Relaxed structures from a DFT study of the step H2O(g) → OH* + H* (at two bonded surface atoms (bare Ga and bare N)) on clean GaN(10-10)

They can include metastable forms, forms that only their symmetry keeps from distorting, and reference structures, such as a clean host or a free molecule. Many lattices were held, and may come from another functional. Learned potentials proposed many of the starting structures, and made any amorphous part.

A slab (48 Ga, 18 H, 48 N and 1 O atoms), relaxed in r2SCAN+rVV10 with the first 48 atoms held:
115
Lattice="12.7076 0 0 0 10.3482 0 0 0 20" pbc="T T F"
H 0 4.658 4.75
H 3.177 4.658 4.75
H 6.354 4.658 4.75
H 9.531 4.658 4.75
H 0 9.832 4.75
H 3.177 9.832 4.75
H 6.354 9.832 4.75
H 9.531 9.832 4.75
H 0 2.281 5.279
H 3.177 2.281 5.279
H 6.354 2.281 5.279
H 9.531 2.281 5.279
H 0 7.455 5.279
H 3.177 7.455 5.279
H 6.354 7.455 5.279
H 9.531 7.455 5.279
Ga 0 0 6.233
Ga 3.177 0 6.233
Ga 6.354 0 6.233
Ga 9.531 0 6.233
N 0 1.949 6.233
N 3.177 1.949 6.233
N 6.354 1.949 6.233
N 9.531 1.949 6.233
Ga 0 5.174 6.233
Ga 3.177 5.174 6.233
Ga 6.354 5.174 6.233
Ga 9.531 5.174 6.233
N 0 7.123 6.233
N 3.177 7.123 6.233
N 6.354 7.123 6.233
N 9.531 7.123 6.233
Ga 1.589 2.587 7.15
Ga 4.765 2.587 7.15
Ga 7.942 2.587 7.15
Ga 11.119 2.587 7.15
N 1.589 4.536 7.15
N 4.765 4.536 7.15
N 7.942 4.536 7.15
N 11.119 4.536 7.15
Ga 1.589 7.761 7.15
Ga 4.765 7.761 7.15
Ga 7.942 7.761 7.15
Ga 11.119 7.761 7.15
N 1.589 9.71 7.15
N 4.765 9.71 7.15
N 7.942 9.71 7.15
N 11.119 9.71 7.15
N 1.593 1.931 8.974
N 4.765 1.924 8.964
N 7.937 1.931 8.974
N 11.119 1.926 8.977
Ga 1.588 5.128 8.999
Ga 4.765 5.139 8.987
Ga 7.943 5.128 8.999
Ga 11.119 5.13 9.004
N 1.589 7.094 8.975
N 4.765 7.101 8.974
N 7.941 7.094 8.975
N 11.119 7.096 8.975
Ga 1.588 10.315 8.999
Ga 4.765 10.311 8.998
Ga 7.943 10.315 8.999
Ga 11.119 10.308 9.001
Ga 0.005 2.582 9.871
Ga 3.194 2.572 9.887
Ga 6.337 2.572 9.887
Ga 9.526 2.582 9.871
N 0.003 4.522 9.926
N 3.191 4.521 9.921
N 6.34 4.521 9.921
N 9.528 4.522 9.926
Ga 0 7.761 9.866
Ga 3.175 7.768 9.86
Ga 6.356 7.768 9.86
Ga 9.531 7.761 9.866
N 0.001 9.698 9.921
N 3.177 9.699 9.919
N 6.354 9.699 9.919
N 9.53 9.698 9.921
N 3.189 1.924 11.735
N 6.342 1.924 11.736
N 0.003 1.906 11.765
N 9.528 1.906 11.765
Ga 3.142 5.126 11.791
Ga 6.389 5.126 11.791
N 0.002 7.074 11.757
N 3.182 7.072 11.758
N 6.349 7.072 11.758
N 9.528 7.074 11.757
Ga 0 10.307 11.848
Ga 3.169 10.33 11.839
Ga 6.362 10.33 11.839
Ga 9.531 10.307 11.848
Ga 0.001 5.125 11.853
Ga 9.529 5.125 11.853
Ga 1.608 2.711 12.408
Ga 7.923 2.711 12.408
Ga 11.119 2.721 12.409
Ga 1.589 7.901 12.401
Ga 4.765 7.927 12.376
Ga 7.942 7.901 12.401
Ga 11.119 7.895 12.404
N 4.765 4.488 12.639
Ga 4.765 2.534 12.713
N 1.596 4.514 12.666
N 7.934 4.514 12.666
N 11.119 4.517 12.664
N 1.591 9.692 12.656
N 4.765 9.711 12.652
N 7.94 9.692 12.656
N 11.119 9.689 12.658
H 4.765 4.765 13.623
H 4.769 1.124 14.546
O 4.765 2.086 14.462

A slab (48 Ga, 18 H, 48 N and 1 O atoms), relaxed in rev-vdW-DF2 with the first 48 atoms held:
115
Lattice="12.7076 0 0 0 10.3482 0 0 0 20" pbc="T T F"
H 0 4.658 4.75
H 3.177 4.658 4.75
H 6.354 4.658 4.75
H 9.531 4.658 4.75
H 0 9.832 4.75
H 3.177 9.832 4.75
H 6.354 9.832 4.75
H 9.531 9.832 4.75
H 0 2.281 5.279
H 3.177 2.281 5.279
H 6.354 2.281 5.279
H 9.531 2.281 5.279
H 0 7.455 5.279
H 3.177 7.455 5.279
H 6.354 7.455 5.279
H 9.531 7.455 5.279
Ga 0 0 6.233
Ga 3.177 0 6.233
Ga 6.354 0 6.233
Ga 9.531 0 6.233
N 0 1.949 6.233
N 3.177 1.949 6.233
N 6.354 1.949 6.233
N 9.531 1.949 6.233
Ga 0 5.174 6.233
Ga 3.177 5.174 6.233
Ga 6.354 5.174 6.233
Ga 9.531 5.174 6.233
N 0 7.123 6.233
N 3.177 7.123 6.233
N 6.354 7.123 6.233
N 9.531 7.123 6.233
Ga 1.589 2.587 7.15
Ga 4.765 2.587 7.15
Ga 7.942 2.587 7.15
Ga 11.119 2.587 7.15
N 1.589 4.536 7.15
N 4.765 4.536 7.15
N 7.942 4.536 7.15
N 11.119 4.536 7.15
Ga 1.589 7.761 7.15
Ga 4.765 7.761 7.15
Ga 7.942 7.761 7.15
Ga 11.119 7.761 7.15
N 1.589 9.71 7.15
N 4.765 9.71 7.15
N 7.942 9.71 7.15
N 11.119 9.71 7.15
N 1.594 1.931 8.985
N 4.765 1.924 8.976
N 7.937 1.931 8.985
N 11.119 1.926 8.988
Ga 1.587 5.125 9.014
Ga 4.765 5.135 9.001
Ga 7.943 5.125 9.014
Ga 11.119 5.127 9.018
N 1.589 7.094 8.985
N 4.765 7.1 8.984
N 7.942 7.094 8.985
N 11.119 7.097 8.986
Ga 1.588 10.311 9.012
Ga 4.765 10.307 9.011
Ga 7.943 10.311 9.012
Ga 11.119 10.305 9.015
Ga 0.005 2.58 9.898
Ga 3.193 2.568 9.917
Ga 6.337 2.568 9.917
Ga 9.526 2.58 9.898
Ga 0 7.758 9.895
Ga 3.175 7.764 9.886
Ga 6.356 7.764 9.886
Ga 9.531 7.758 9.895
N 3.177 9.7 9.949
N 6.354 9.7 9.949
N 0.003 4.523 9.959
N 3.191 4.52 9.953
N 6.34 4.52 9.953
N 9.528 4.523 9.959
N 0.001 9.699 9.953
N 9.53 9.699 9.953
N 0.003 1.905 11.803
N 3.192 1.923 11.778
N 6.338 1.923 11.778
N 9.528 1.905 11.803
Ga 3.143 5.12 11.835
Ga 6.388 5.12 11.835
N 0.002 7.073 11.797
N 3.181 7.069 11.794
N 6.35 7.069 11.794
N 9.529 7.073 11.797
Ga 0.002 5.122 11.901
Ga 9.529 5.122 11.901
Ga 0 10.304 11.894
Ga 3.17 10.326 11.881
Ga 6.361 10.326 11.881
Ga 9.531 10.304 11.894
Ga 4.765 7.92 12.435
Ga 1.609 2.707 12.476
Ga 7.922 2.707 12.476
Ga 11.119 2.718 12.474
Ga 1.59 7.897 12.465
Ga 7.941 7.897 12.465
Ga 11.119 7.893 12.469
N 1.598 4.518 12.732
N 4.765 4.487 12.702
N 7.933 4.518 12.732
N 11.119 4.521 12.733
N 1.592 9.696 12.72
N 4.765 9.711 12.715
N 7.938 9.696 12.72
N 11.119 9.694 12.724
Ga 4.765 2.527 12.782
H 4.765 4.782 13.69
O 4.765 2.073 14.541
H 4.763 1.099 14.615

A slab (48 Ga, 18 H, 48 N and 1 O atoms), relaxed in PBEsol with the first 48 atoms held:
115
Lattice="12.7076 0 0 0 10.3482 0 0 0 20" pbc="T T F"
H 0 4.658 4.75
H 3.177 4.658 4.75
H 6.354 4.658 4.75
H 9.531 4.658 4.75
H 0 9.832 4.75
H 3.177 9.832 4.75
H 6.354 9.832 4.75
H 9.531 9.832 4.75
H 0 2.281 5.279
H 3.177 2.281 5.279
H 6.354 2.281 5.279
H 9.531 2.281 5.279
H 0 7.455 5.279
H 3.177 7.455 5.279
H 6.354 7.455 5.279
H 9.531 7.455 5.279
Ga 0 0 6.233
Ga 3.177 0 6.233
Ga 6.354 0 6.233
Ga 9.531 0 6.233
N 0 1.949 6.233
N 3.177 1.949 6.233
N 6.354 1.949 6.233
N 9.531 1.949 6.233
Ga 0 5.174 6.233
Ga 3.177 5.174 6.233
Ga 6.354 5.174 6.233
Ga 9.531 5.174 6.233
N 0 7.123 6.233
N 3.177 7.123 6.233
N 6.354 7.123 6.233
N 9.531 7.123 6.233
Ga 1.589 2.587 7.15
Ga 4.765 2.587 7.15
Ga 7.942 2.587 7.15
Ga 11.119 2.587 7.15
N 1.589 4.536 7.15
N 4.765 4.536 7.15
N 7.942 4.536 7.15
N 11.119 4.536 7.15
Ga 1.589 7.761 7.15
Ga 4.765 7.761 7.15
Ga 7.942 7.761 7.15
Ga 11.119 7.761 7.15
N 1.589 9.71 7.15
N 4.765 9.71 7.15
N 7.942 9.71 7.15
N 11.119 9.71 7.15
N 1.594 1.93 8.973
N 4.765 1.923 8.963
N 7.937 1.93 8.973
N 11.119 1.925 8.976
Ga 1.588 5.126 9
Ga 4.765 5.138 8.987
Ga 7.943 5.126 9
Ga 11.119 5.129 9.004
N 1.589 7.093 8.974
N 4.765 7.099 8.972
N 7.941 7.093 8.974
N 11.119 7.096 8.974
Ga 1.588 10.314 8.998
Ga 4.765 10.31 8.996
Ga 7.943 10.314 8.998
Ga 11.119 10.308 9
Ga 0.005 2.583 9.869
Ga 3.195 2.572 9.887
Ga 6.336 2.572 9.888
Ga 9.526 2.583 9.869
N 0.003 4.523 9.928
N 3.192 4.52 9.924
N 6.339 4.52 9.924
N 9.528 4.523 9.928
Ga 0 7.762 9.864
Ga 3.175 7.768 9.857
Ga 6.356 7.768 9.857
Ga 9.531 7.762 9.864
N 0.001 9.699 9.922
N 3.177 9.699 9.919
N 6.353 9.699 9.919
N 9.53 9.699 9.922
N 3.19 1.924 11.736
N 6.341 1.924 11.737
N 0.002 1.906 11.766
N 9.528 1.906 11.766
Ga 3.144 5.124 11.795
Ga 6.387 5.124 11.795
N 0.002 7.074 11.759
N 3.183 7.071 11.759
N 6.348 7.071 11.759
N 9.529 7.074 11.759
Ga 3.169 10.332 11.84
Ga 6.362 10.332 11.84
Ga 0.001 5.127 11.858
Ga 9.529 5.127 11.858
Ga 0 10.308 11.852
Ga 9.531 10.308 11.852
Ga 1.608 2.718 12.397
Ga 7.923 2.718 12.397
Ga 11.119 2.73 12.396
Ga 1.59 7.909 12.386
Ga 4.765 7.935 12.362
Ga 7.941 7.909 12.386
Ga 11.119 7.904 12.39
N 4.765 4.487 12.647
Ga 4.765 2.533 12.721
N 1.597 4.517 12.669
N 7.934 4.517 12.669
N 11.119 4.52 12.67
N 1.592 9.695 12.657
N 4.765 9.715 12.659
N 7.939 9.695 12.658
N 11.119 9.693 12.662
H 4.765 4.77 13.639
H 4.773 1.072 14.493
O 4.764 2.049 14.458
